Relaxed structures from a DFT study of these cases:
- bis(ethylcyclopentadienyl)ruthenium adsorbed on a full inhibitor layer of ethanol (bound by EtOH + OH* → C2H5O* + H2O; 4.7 per nm²) on amorphous Ta2O5 with 4.7 OH per nm²
- the reaction [C2H5O]* + Ru(EtCp)2 → EtCp* + [C2H5O]Ru(EtCp) (Ru(EtCp)2 = bis(ethylcyclopentadienyl)ruthenium) at a full inhibitor layer of ethanol (bound by EtOH + OH* → C2H5O* + H2O; 4.7 per nm²) on amorphous Ta2O5 with 4.7 OH per nm²
- bis(ethylcyclopentadienyl)ruthenium adsorbed on a full inhibitor layer of ethanol (bound by EtOH + OH* → C2H5O* + H2O; 4.7 per nm²), less one molecule per cell, on amorphous Ta2O5 with 4.7 OH per nm²
- the reaction O-H* + Ru(EtCp)2 → O-Ru(EtCp)* + EtCpH (Ru(EtCp)2 = bis(ethylcyclopentadienyl)ruthenium) at a full inhibitor layer of ethanol (bound by EtOH + OH* → C2H5O* + H2O; 4.7 per nm²), less one molecule per cell, on amorphous Ta2O5 with 4.7 OH per nm²
- the reaction [C2H5O]* + Ru(EtCp)2 → EtCp* + [C2H5O]Ru(EtCp) (Ru(EtCp)2 = bis(ethylcyclopentadienyl)ruthenium) at a full inhibitor layer of ethanol (bound by EtOH + OH* → C2H5O* + H2O; 4.7 per nm²), less one molecule per cell, on amorphous Ta2O5 with 4.7 OH per nm²

They can include metastable forms and reference structures, such as a clean host or a free molecule. Learned potentials proposed many of the starting structures, and made any amorphous part.

A slab (C17H40O66RuTa24), relaxed in r2SCAN+rVV10 with the first 49 atoms held:
148
Lattice="11.1278 0 0 -0.443 11.4116 0 0 0 30" pbc="T T F"
H 3.724 9.519 6
H 2.882 7.387 6.176
O 2.842 9.295 6.318
O 2.924 6.495 6.567
H 0.595 9.244 6.573
H 1.854 0.684 7.546
O 0.745 9.534 7.479
H 6.773 5.905 7.679
O 9.882 7.999 7.74
O 7.698 6.181 7.752
O 4.599 10.291 7.785
O 2.536 0.328 8.125
O 4.84 5.154 8.054
Ta 2.679 9.712 8.248
Ta 3.183 6.081 8.387
O 7.596 0.341 8.471
O 9.711 10.951 8.577
H 5.228 4.593 8.747
O 1.61 5.16 8.701
O 10.525 2.332 8.774
O 10.202 5.142 8.752
Ta 9.133 6.652 8.841
O 3.209 7.957 8.753
Ta 5.841 0.005 9.033
O 1.934 2.64 8.963
Ta 10.502 9.309 9.037
O 4.866 1.625 9.154
Ta 9.224 1.087 9.33
Ta 0.371 3.85 9.551
O 7.918 2.576 9.663
O 1.227 9.525 9.707
Ta 3.028 1.444 9.814
O 8.508 8.423 9.819
O 3.427 10.754 9.916
O -0.254 7.551 10.129
O 3.652 5.793 10.381
O 8.093 5.995 10.474
O 5.946 4.169 10.618
O 5.814 10.594 10.649
Ta 7.89 4.029 10.814
O 9.86 3.814 10.904
O 9.649 0.663 11.041
O 5.704 8.032 10.97
O 10.435 9.963 11.014
O 1.763 1.004 11.234
O 3.557 2.826 11.165
O 1.224 3.877 11.188
Ta 7.494 7.897 11.373
O 2.809 8.551 11.393
Ta 4.327 4.622 11.558
Ta 0.8 8.397 11.579
Ta 4.364 9.52 11.587
Ta -0.214 11.395 12.218
O -0.035 2.016 12.538
O 1.299 6.785 12.499
O 7.724 9.394 12.468
O 3.796 11.177 12.521
O 8.002 3.514 12.582
Ta 1.954 2.72 12.7
O 0.999 9.984 12.718
O 10.245 8.082 12.764
Ta 10.061 3.589 12.949
O 5.359 5.579 12.862
O 2.919 4.619 12.952
O 9.951 5.437 12.962
O 7.699 6.832 13.004
O 4.793 8.957 13.369
O 3.588 2.293 13.645
O 9.68 11.109 13.68
O 1.633 0.885 13.785
O 0.766 3.921 13.793
Ta 3.485 0.393 14.079
Ta 1.771 5.81 14.13
Ta 9.647 6.97 14.1
Ta 8.192 10.135 14.193
Ta 6.48 5.953 14.324
O 6.603 11.137 14.266
O 2.94 7.208 14.628
O 9.412 3.116 14.701
O 0.123 6.554 14.983
O 8.675 8.469 14.98
O 2.89 10.075 14.968
O 8.311 5.649 15.133
Ta 4.106 8.626 15.148
O 6.245 4.259 15.171
O 5.628 7.215 15.304
O 4.785 0.798 15.488
O 2.328 4.846 15.697
Ta 7.972 3.647 15.775
H 1.78 2.88 15.855
H -0.325 11.043 16.004
Ta 6.447 0.169 16.113
O 7.321 1.955 16.139
O 8.049 10.832 16.161
H 3.463 3.257 16.273
O 5.341 9.715 16.32
C 2.428 3.614 16.358
H 0.901 8.782 16.397
H 10.487 1.144 16.504
C 10.721 0.126 16.823
H 2.1 6.665 17.005
O 3.444 8.225 17.077
C 9.014 10.8 17.213
H 10.351 5.255 17.384
H 4.667 5.685 17.376
C 1.072 8.515 17.441
O 8.616 4.145 17.474
H 9.223 9.75 17.454
H 8.872 6.185 17.578
C 2.26 7.586 17.567
H 0.271 0.172 17.679
H 6.397 5.575 17.662
C 2.014 3.736 17.812
H 0.174 8.016 17.814
H 0.981 4.081 17.887
C 9.385 5.272 17.9
O 6.336 0.418 17.999
H 5.367 4.179 17.985
C 5.422 5.266 18.043
H 1.233 9.431 18.013
H 8.557 11.274 18.087
Ru 5.064 8.711 18.223
H 2.084 2.764 18.305
H 2.654 4.442 18.344
H 4.494 2.221 18.516
H 2.444 7.324 18.613
H 7.004 2.237 18.658
H 7.559 7.444 18.651
C 6.409 1.385 19.013
C 6.738 7.899 19.185
H 7.369 10.04 19.316
C 5.01 1.83 19.394
C 9.556 5.231 19.399
C 5.237 5.762 19.473
C 6.647 9.274 19.542
C 5.534 7.22 19.623
H 10.07 4.318 19.703
H 10.146 6.088 19.731
H 4.426 0.991 19.777
H 4.214 5.57 19.811
H 6.928 0.955 19.88
H 8.585 5.266 19.898
H 5.895 5.201 20.149
H 5.043 2.612 20.156
C 4.701 8.206 20.235
C 5.369 9.477 20.15
H 4.974 10.422 20.489
H 3.723 8.028 20.659

A slab (C10H32O66Ta24), relaxed in r2SCAN+rVV10 with the first 49 atoms held:
132
Lattice="11.1278 0 0 -0.443 11.4116 0 0 0 27.5" pbc="T T F"
H 3.724 9.519 6
H 2.882 7.387 6.176
O 2.842 9.295 6.318
O 2.924 6.495 6.567
H 0.595 9.244 6.573
H 1.854 0.684 7.546
O 0.745 9.534 7.479
H 6.773 5.905 7.679
O 9.882 7.999 7.74
O 7.698 6.181 7.752
O 4.599 10.291 7.785
O 2.536 0.328 8.125
O 4.84 5.154 8.054
Ta 2.679 9.712 8.248
Ta 3.183 6.081 8.387
O 7.596 0.341 8.471
O 9.711 10.951 8.577
H 5.228 4.593 8.747
O 1.61 5.16 8.701
O 10.525 2.332 8.774
O 10.202 5.142 8.752
Ta 9.133 6.652 8.841
O 3.209 7.957 8.753
Ta 5.841 0.005 9.033
O 1.934 2.64 8.963
Ta 10.502 9.309 9.037
O 4.866 1.625 9.154
Ta 9.224 1.087 9.33
Ta 0.371 3.85 9.551
O 7.918 2.576 9.663
O 1.227 9.525 9.707
Ta 3.028 1.444 9.814
O 8.508 8.423 9.819
O 3.427 10.754 9.916
O -0.254 7.551 10.129
O 3.652 5.793 10.381
O 8.093 5.995 10.474
O 5.946 4.169 10.618
O 5.814 10.594 10.649
Ta 7.89 4.029 10.814
O 9.86 3.814 10.904
O 9.649 0.663 11.041
O 5.704 8.032 10.97
O 10.435 9.963 11.014
O 1.763 1.004 11.234
O 3.557 2.826 11.165
O 1.224 3.877 11.188
Ta 7.494 7.897 11.373
O 2.809 8.551 11.393
Ta 4.32 4.614 11.557
Ta 0.815 8.411 11.561
Ta 4.374 9.514 11.601
Ta -0.2 11.401 12.208
O 1.252 6.784 12.468
O 7.712 9.412 12.452
O 3.771 11.209 12.493
O -0.045 2.025 12.556
O 8.008 3.51 12.585
Ta 1.951 2.72 12.715
O 10.212 8.103 12.736
O 1.003 9.983 12.719
O 2.91 4.609 12.948
O 5.367 5.522 12.897
Ta 10.044 3.595 12.96
O 9.943 5.441 13
O 7.682 6.838 13.014
O 4.805 9.002 13.344
O 3.576 2.294 13.677
O 9.72 11.106 13.69
O 1.635 0.878 13.77
O 0.765 3.922 13.81
Ta 3.487 0.376 14.065
Ta 1.725 5.807 14.091
Ta 9.639 7.022 14.092
Ta 8.197 10.181 14.146
O 6.732 11.349 14.204
Ta 6.477 5.952 14.339
O 3.012 7.188 14.359
O 9.406 3.179 14.746
O 0.121 6.635 14.97
O 8.635 8.5 14.967
O 2.914 10.086 14.997
O 8.323 5.699 15.168
Ta 4.035 8.546 15.154
O 6.292 4.286 15.257
O 5.609 7.189 15.338
O 4.866 0.781 15.423
O 2.318 5.062 15.727
Ta 8.042 3.774 15.874
H 4.12 3.122 16.009
O 5.576 9.68 16.018
Ta 6.567 0.351 16.051
H -0.357 10.509 16.18
O 8.058 10.829 16.151
O 7.385 2.052 16.296
H 6.23 9.094 16.417
H 4.028 5.521 16.744
H 10.739 0.673 16.823
C 3.158 4.859 16.83
C 3.59 3.41 16.914
O 3.35 8.174 16.892
H 2.723 2.756 17.04
C 10.303 11.013 17.029
H 0.123 4.77 17.065
H 1.503 7.328 17.127
C 8.896 10.507 17.265
H 8.89 9.419 17.396
H 1.61 9.056 17.481
O 8.617 4.3 17.568
H 9.312 6.229 17.627
C 2.133 8.096 17.593
H 2.611 5.15 17.735
H 3.14 11.072 17.745
H 4.261 3.266 17.766
O 6.232 0.129 17.904
H -0.211 10.83 17.915
C 10.908 4.85 18.099
C 9.462 5.283 18.16
H 8.453 10.97 18.151
H -0.085 3.887 18.595
H 0.406 5.588 18.604
H 5.052 9.749 18.58
C 3.553 11.29 18.732
C 4.991 10.818 18.815
H 3.941 0.955 18.901
C 2.367 7.786 19.057
H 9.125 5.409 19.192
H 2.855 6.818 19.177
H 3.003 8.543 19.516
H 2.94 10.79 19.485
H 1.417 7.765 19.597
H 5.399 10.974 19.819

A slab (C10H32O66Ta24), relaxed in r2SCAN+rVV10 with the first 49 atoms held:
132
Lattice="11.1278 0 0 -0.443 11.4116 0 0 0 27.5" pbc="T T F"
H 3.724 9.519 6
H 2.882 7.387 6.176
O 2.842 9.295 6.318
O 2.924 6.495 6.567
H 0.595 9.244 6.573
H 1.854 0.684 7.546
O 0.745 9.534 7.479
H 6.773 5.905 7.679
O 9.882 7.999 7.74
O 7.698 6.181 7.752
O 4.599 10.291 7.785
O 2.536 0.328 8.125
O 4.84 5.154 8.054
Ta 2.679 9.712 8.248
Ta 3.183 6.081 8.387
O 7.596 0.341 8.471
O 9.711 10.951 8.577
H 5.228 4.593 8.747
O 1.61 5.16 8.701
O 10.525 2.332 8.774
O 10.202 5.142 8.752
Ta 9.133 6.652 8.841
O 3.209 7.957 8.753
Ta 5.841 0.005 9.033
O 1.934 2.64 8.963
Ta 10.502 9.309 9.037
O 4.866 1.625 9.154
Ta 9.224 1.087 9.33
Ta 0.371 3.85 9.551
O 7.918 2.576 9.663
O 1.227 9.525 9.707
Ta 3.028 1.444 9.814
O 8.508 8.423 9.819
O 3.427 10.754 9.916
O -0.254 7.551 10.129
O 3.652 5.793 10.381
O 8.093 5.995 10.474
O 5.946 4.169 10.618
O 5.814 10.594 10.649
Ta 7.89 4.029 10.814
O 9.86 3.814 10.904
O 9.649 0.663 11.041
O 5.704 8.032 10.97
O 10.435 9.963 11.014
O 1.763 1.004 11.234
O 3.557 2.826 11.165
O 1.224 3.877 11.188
Ta 7.494 7.897 11.373
O 2.809 8.551 11.393
Ta 4.318 4.613 11.56
Ta 0.813 8.407 11.562
Ta 4.373 9.518 11.596
Ta -0.2 11.396 12.208
O 1.251 6.791 12.478
O 7.698 9.417 12.453
O 3.774 11.205 12.5
O -0.04 2.019 12.558
O 8.01 3.513 12.585
Ta 1.959 2.714 12.716
O 10.194 8.095 12.717
O 0.996 9.976 12.723
O 5.372 5.501 12.907
Ta 10.048 3.592 12.951
O 2.907 4.603 12.95
O 9.957 5.435 13.009
O 7.678 6.835 13.015
O 4.828 9.005 13.335
O 3.582 2.289 13.676
O 9.713 11.099 13.682
O 1.639 0.871 13.776
O 0.767 3.912 13.813
Ta 3.489 0.369 14.077
Ta 1.709 5.796 14.1
Ta 9.633 7.029 14.09
Ta 8.185 10.187 14.145
O 6.734 11.388 14.212
Ta 6.481 5.936 14.349
O 3.051 7.13 14.343
O 9.4 3.151 14.735
O 0.121 6.666 14.964
O 8.634 8.508 14.963
O 2.924 10.057 14.961
Ta 4.045 8.515 15.117
O 8.335 5.684 15.156
O 6.296 4.293 15.299
O 5.615 7.176 15.35
O 4.839 0.773 15.463
O 2.267 5.071 15.752
Ta 8.064 3.759 15.877
O 5.605 9.679 15.961
Ta 6.561 0.345 16.051
H 4.025 3.118 16.126
H -0.333 10.403 16.129
O 8.081 10.852 16.135
O 7.358 2.06 16.311
H 6.217 9.089 16.415
H 10.826 0.627 16.655
H 3.969 5.538 16.776
C 3.084 4.897 16.876
O 3.366 8.239 16.883
C 10.357 10.985 16.943
C 3.486 3.443 17.015
H 10.577 5.094 17.016
H 2.603 2.812 17.142
C 8.936 10.552 17.239
H 1.516 8.957 17.351
H 8.89 9.474 17.433
O 8.75 4.252 17.548
H 2.533 5.243 17.76
C 2.527 8.932 17.775
H -0.149 10.849 17.831
O 6.345 0.049 17.913
H 4.137 3.308 17.882
C 9.92 5.013 17.889
H 2.869 9.973 17.855
H 8.542 11.083 18.11
H 9.586 6.022 18.151
H 5.214 9.621 18.487
H 10.957 3.344 18.76
C 5.68 10.513 18.926
C 10.635 4.348 19.04
H 2.123 7.25 19.058
C 2.514 8.266 19.134
H 0.392 4.928 19.309
H 6.646 10.211 19.351
H 3.522 8.211 19.549
H 3.83 11.395 19.589
H 1.885 8.828 19.828
H 9.986 4.276 19.912
C 4.794 11.1 20.006
H 5.705 0.569 20.447
H 4.62 10.365 20.794

A slab (C15H36O65Ta24), relaxed in r2SCAN+rVV10 with the first 49 atoms held:
140
Lattice="11.1278 0 0 -0.443 11.4116 0 0 0 30" pbc="T T F"
H 3.724 9.519 6
H 2.882 7.387 6.176
O 2.842 9.295 6.318
O 2.924 6.495 6.567
H 0.595 9.244 6.573
H 1.854 0.684 7.546
O 0.745 9.534 7.479
H 6.773 5.905 7.679
O 9.882 7.999 7.74
O 7.698 6.181 7.752
O 4.599 10.291 7.785
O 2.536 0.328 8.125
O 4.84 5.154 8.054
Ta 2.679 9.712 8.248
Ta 3.183 6.081 8.387
O 7.596 0.341 8.471
O 9.711 10.951 8.577
H 5.228 4.593 8.747
O 1.61 5.16 8.701
O 10.525 2.332 8.774
O 10.202 5.142 8.752
Ta 9.133 6.652 8.841
O 3.209 7.957 8.753
Ta 5.841 0.005 9.033
O 1.934 2.64 8.963
Ta 10.502 9.309 9.037
O 4.866 1.625 9.154
Ta 9.224 1.087 9.33
Ta 0.371 3.85 9.551
O 7.918 2.576 9.663
O 1.227 9.525 9.707
Ta 3.028 1.444 9.814
O 8.508 8.423 9.819
O 3.427 10.754 9.916
O -0.254 7.551 10.129
O 3.652 5.793 10.381
O 8.093 5.995 10.474
O 5.946 4.169 10.618
O 5.814 10.594 10.649
Ta 7.89 4.029 10.814
O 9.86 3.814 10.904
O 9.649 0.663 11.041
O 5.704 8.032 10.97
O 10.435 9.963 11.014
O 1.763 1.004 11.234
O 3.557 2.826 11.165
O 1.224 3.877 11.188
Ta 7.494 7.897 11.373
O 2.809 8.551 11.393
Ta 4.317 4.605 11.557
Ta 0.814 8.418 11.56
Ta 4.372 9.514 11.597
Ta -0.205 11.409 12.204
O 7.721 9.415 12.445
O 1.262 6.805 12.497
O 3.762 11.208 12.483
O -0.07 2.034 12.562
O 8.002 3.504 12.588
Ta 1.93 2.73 12.715
O 10.211 8.118 12.722
O 1.015 9.997 12.705
O 5.368 5.451 12.943
Ta 10.011 3.592 12.995
O 2.901 4.615 12.951
O 9.962 5.444 12.957
O 7.669 6.83 12.996
O 4.793 9.004 13.347
O 3.553 2.288 13.668
O 9.748 11.089 13.708
O 1.606 0.885 13.768
O 0.759 3.923 13.82
Ta 3.455 0.366 14.047
Ta 1.723 5.801 14.104
Ta 9.648 7.005 14.061
Ta 8.222 10.156 14.137
O 6.772 11.343 14.154
Ta 6.48 5.963 14.356
O 3.024 7.159 14.416
O 9.412 3.279 14.801
O 8.616 8.463 14.943
O 0.111 6.631 14.977
O 2.892 10.08 14.994
O 8.341 5.715 15.108
Ta 4.035 8.56 15.161
O 5.649 7.251 15.329
O 4.841 0.785 15.384
O 6.33 4.393 15.432
O 2.278 5.024 15.752
H 4.292 3.301 15.879
Ta 6.571 0.406 15.955
O 7.383 2.094 16.032
Ta 8.096 3.879 16.022
O 5.535 9.747 16.033
O 8.043 10.765 16.163
H 0.537 2.662 16.345
H 6.197 9.158 16.413
H 10.348 9.237 16.528
C 3.77 3.468 16.817
C 3.146 4.847 16.838
H 3.923 5.623 16.804
H 3.015 2.691 16.932
O 3.395 8.193 16.919
H 9.72 1.309 17.192
H 10.804 4.844 17.159
H 1.568 7.316 17.197
H 10.536 10.877 17.153
H 1.093 1.298 17.317
C 10.033 9.924 17.313
C 8.529 10.101 17.332
C 0.534 2.235 17.351
H 8.047 9.115 17.409
H 4.495 3.368 17.631
C 9.851 4.571 17.593
H 8.748 6.503 17.558
H 1.669 9.038 17.59
C 2.207 8.082 17.658
H 3.267 11.053 17.703
H 2.573 5 17.764
C 8.761 5.453 17.805
O 6.326 0.313 17.856
C 10.247 2.003 17.854
H 1.073 2.919 18.01
C 9.444 3.263 17.964
H 8.215 10.695 18.195
C 7.669 4.702 18.295
H 10.362 9.519 18.273
C 8.087 3.35 18.386
H 6.679 5.08 18.506
H 5.262 9.91 18.602
H 7.468 2.507 18.662
C 3.655 11.34 18.683
H 3.959 1.003 18.81
H 10.266 1.523 18.84
C 5.125 10.983 18.789
C 2.499 7.738 19.104
H 3.021 6.783 19.174
H 3.078 10.821 19.451
H 3.128 8.503 19.562
H 1.57 7.666 19.674
H 5.51 11.203 19.791

A molecule (C9H14ORu), relaxed in r2SCAN+rVV10:
25
C9H14ORu
C 2.034 -2.02 -1.058
C 1.635 -1.574 -2.449
O 0.622 -0.6 -2.401
H 2.822 -2.775 -1.103
H 1.173 -2.443 -0.536
H 2.397 -1.167 -0.481
H 2.497 -1.154 -2.982
H 1.268 -2.425 -3.036
Ru -0.34 0.619 -1.395
C -1.959 0.938 -0.049
C -0.739 0.643 0.656
C -0.524 -0.468 1.626
C -0.963 -0.078 3.04
C 0.198 1.685 0.319
C -0.445 2.591 -0.587
C -1.776 2.132 -0.801
H -2.85 0.329 -0.035
H -1.08 -1.349 1.292
H 0.534 -0.745 1.627
H -2.024 0.176 3.061
H -0.407 0.791 3.394
H -0.796 -0.898 3.74
H 1.212 1.763 0.685
H 0.008 3.453 -1.053
H -2.495 2.573 -1.474
